Relaxed point defects in Ru2Ge3 (Pbcn)

Each is one defect in a periodic cell, named by the atoms that it adds and removes. Nearby atoms may have rearranged, and its site needn't be the most stable one. Unless it was free, the lattice is the bulk crystal's, which may come from another functional.

One interstitial C atom (CGe48Ru32), relaxed in r2SCAN with the lattice free:
81
Lattice="0.0006 9.3397 5.7768 0.0165 -9.3038 5.7186 11.4153 -0.0277 -5.7306" pbc="T T T"
Ru 11.401 0.397 -4.299
Ge 9.4 -0.632 -3.37
Ge 10.558 2.002 -2.645
Ge 9.918 -3.734 -2.327
Ge 7.228 0.935 -2.303
Ru 8.605 -1.766 -1.385
Ru 5.699 -0.712 -1.428
Ru 11.399 -0.401 -1.409
Ru 8.515 2.908 -1.381
Ru 11.391 3.931 -1.441
Ge 7.695 -4.051 -0.503
Ge 9.401 0.624 -0.487
Ge 4.224 0.978 -0.54
Ge 7.708 5.282 -0.475
Ge 4.798 -2.62 -0.179
Ge 10.561 -2.014 0.245
Ge 6.578 2.675 0.253
Ge 10.579 7.316 0.259
Ge 9.892 -5.608 0.545
Ge 2.027 -0.552 0.496
Ge 7.224 -0.964 0.554
Ge 9.895 3.742 0.573
Ru 5.632 -4.262 1.443
Ru 11.411 -3.969 1.428
Ru 11.412 0.383 1.449
Ru 5.754 0.729 1.442
Ru 2.819 1.775 1.365
Ru 8.612 -7.569 1.467
Ru 8.493 -2.92 1.483
Ru 2.839 -2.665 1.532
Ru 8.639 1.775 1.501
Ru 5.726 5.07 1.463
Ru 8.542 6.399 1.516
Ge 7.665 -5.292 2.347
Ge 1.564 3.767 2.316
Ge 4.217 -0.847 2.359
Ge 9.406 -0.623 2.372
Ge 7.726 4.047 2.396
Ge 4.875 -6.676 2.625
Ge 4.886 2.664 2.636
Ge 0.801 -1.906 2.653
Ge 6.55 -2.665 3.117
Ge 10.586 1.98 3.148
Ge 6.542 6.665 3.156
Ge 3.729 -3.997 3.368
Ge 9.866 -3.742 3.412
Ge 2.001 0.639 3.358
Ge 7.269 0.953 3.438
Ge 3.72 5.285 3.408
Ru 2.942 -6.39 4.245
Ru 2.923 2.829 4.196
Ru 0.033 -5.34 4.281
Ru 5.731 -5.048 4.3
Ru 2.832 -1.703 4.299
Ru 5.754 -0.697 4.318
Ru 11.428 -0.389 4.315
Ru 5.711 4.25 4.335
Ru 2.794 7.564 4.289
Ru 8.629 -1.751 4.366
Ru 8.543 2.918 4.374
Ge 1.513 5.622 5.089
Ge 1.545 -3.677 5.156
Ge 4.149 0.862 5.165
Ge 9.432 0.625 5.269
Ge 0.869 -7.266 5.511
Ge 4.873 -2.634 5.524
Ge 0.851 1.978 5.47
Ge 6.577 2.606 5.95
Ge 3.736 -5.247 6.231
Ge 3.75 3.817 6.215
Ge 7.251 -0.954 6.32
Ge 1.991 -0.633 6.261
C 2.17 4.855 6.793
Ru 2.907 -2.907 7.136
Ru 2.832 1.6 7.146
Ru 5.73 0.7 7.191
Ru 0.098 5.409 7.152
Ge 4.155 -0.899 8.066
Ge 1.524 3.511 8.099
Ge 0.832 -1.96 8.348
Ge 2.051 0.624 9.188
